Relaxed crystal structures

SrTl2 (P63/mmc), relaxed in r2SCAN+rVV10:
{"group": "P6_3/mmc", "cell": {"a": 5.088, "c": 8.202}, "sites": [["Sr", "2b", 0, 0, 0.25], ["Tl", "4f", "1/3", "2/3", 0.4512]]}

TlSr2F2 (I4/mmm), relaxed in r2SCAN+rVV10:
{"group": "I4/mmm", "cell": {"a": 4.102, "c": 14.036}, "sites": [["Tl", "2a", 0, 0, 0], ["F", "4d", 0, 0.5, 0.25], ["Sr", "4e", 0, 0, 0.3488]]}

Sr3Tl2H2 (I4/mmm), relaxed in r2SCAN+rVV10:
{"group": "I4/mmm", "cell": {"a": 4.111, "c": 21.352}, "sites": [["Sr", "2b", 0, 0, 0.5], ["Sr", "4e", 0, 0, 0.3135], ["Tl", "4e", 0, 0, 0.0856], ["H", "4d", 0, 0.5, 0.25]]}

Sr3Tl2Br2 (I4/mmm), relaxed in r2SCAN+rVV10:
{"group": "I4/mmm", "cell": {"a": 4.103, "c": 25.928}, "sites": [["Sr", "2b", 0, 0, 0.5], ["Sr", "4e", 0, 0, 0.3439], ["Tl", "4e", 0, 0, 0.0686], ["Br", "4e", 0, 0, 0.2082]]}

Sr3Tl2I2 (I4/mmm), relaxed in r2SCAN+rVV10:
{"group": "I4/mmm", "cell": {"a": 4.128, "c": 29.022}, "sites": [["Sr", "2b", 0, 0, 0.5], ["Sr", "4e", 0, 0, 0.3616], ["Tl", "4e", 0, 0, 0.0619], ["I", "4e", 0, 0, 0.1978]]}

Sr5Tl4I2 (I4/mmm), relaxed in r2SCAN+rVV10:
{"group": "I4/mmm", "cell": {"a": 4.118, "c": 44.612}, "sites": [["Sr", "2b", 0, 0, 0.5], ["Sr", "4e", 0, 0, 0.4128], ["Sr", "4e", 0, 0, 0.3227], ["Tl", "4e", 0, 0, 0.0458], ["Tl", "4e", 0, 0, 0.1276], ["I", "4e", 0, 0, 0.2158]]}

Sr7Tl6I2 (I4/mmm), relaxed in r2SCAN+rVV10:
{"group": "I4/mmm", "cell": {"a": 4.09, "c": 61.051}, "sites": [["Sr", "2b", 0, 0, 0.5], ["Sr", "4e", 0, 0, 0.4347], ["Sr", "4e", 0, 0, 0.3699], ["Sr", "4e", 0, 0, 0.3039], ["Tl", "4e", 0, 0, 0.0314], ["Tl", "4e", 0, 0, 0.0992], ["Tl", "4e", 0, 0, 0.16], ["I", "4e", 0, 0, 0.2247]]}

Sr7Tl6Br2 (I4/mmm), relaxed in r2SCAN+rVV10:
{"group": "I4/mmm", "cell": {"a": 4.065, "c": 58.313}, "sites": [["Sr", "2b", 0, 0, 0.5], ["Sr", "4e", 0, 0, 0.4311], ["Sr", "4e", 0, 0, 0.363], ["Sr", "4e", 0, 0, 0.2927], ["Tl", "4e", 0, 0, 0.0333], ["Tl", "4e", 0, 0, 0.1042], ["Tl", "4e", 0, 0, 0.1681], ["Br", "4e", 0, 0, 0.2309]]}

Sr7Tl6Br2 (I4/mmm), relaxed in r2SCAN:
{"group": "I4/mmm", "cell": {"a": 4.091, "c": 59.085}, "sites": [["Sr", "2b", 0, 0, 0.5], ["Sr", "4e", 0, 0, 0.4313], ["Sr", "4e", 0, 0, 0.3634], ["Sr", "4e", 0, 0, 0.2934], ["Tl", "4e", 0, 0, 0.0332], ["Tl", "4e", 0, 0, 0.1039], ["Tl", "4e", 0, 0, 0.1676], ["Br", "4e", 0, 0, 0.2301]]}

Sr7Tl6Br2 (Cmmm), relaxed in r2SCAN+rVV10:
{"group": "Cmmm", "cell": {"a": 4.049, "b": 61.376, "c": 3.994}, "sites": [["Sr", "2c", 0.5, 0, 0.5], ["Sr", "4j", 0, 0.4339, 0.5], ["Sr", "4j", 0, 0.3685, 0.5], ["Sr", "4j", 0, 0.3013, 0.5], ["Tl", "4i", 0, 0.0321, 0], ["Tl", "4i", 0, 0.0999, 0], ["Tl", "4i", 0, 0.1616, 0], ["Br", "4i", 0, 0.2227, 0]]}

Sr7Tl6Br2 (Fm-3m), relaxed in r2SCAN+rVV10:
{"group": "Fm-3m", "cell": {"a": 12.853}, "sites": [["Sr", "4a", 0, 0, 0], ["Sr", "24d", 0, 0.25, 0.25], ["Tl", "24e", 0.3217, 0, 0], ["Br", "8c", 0.25, 0.25, 0.25]]}
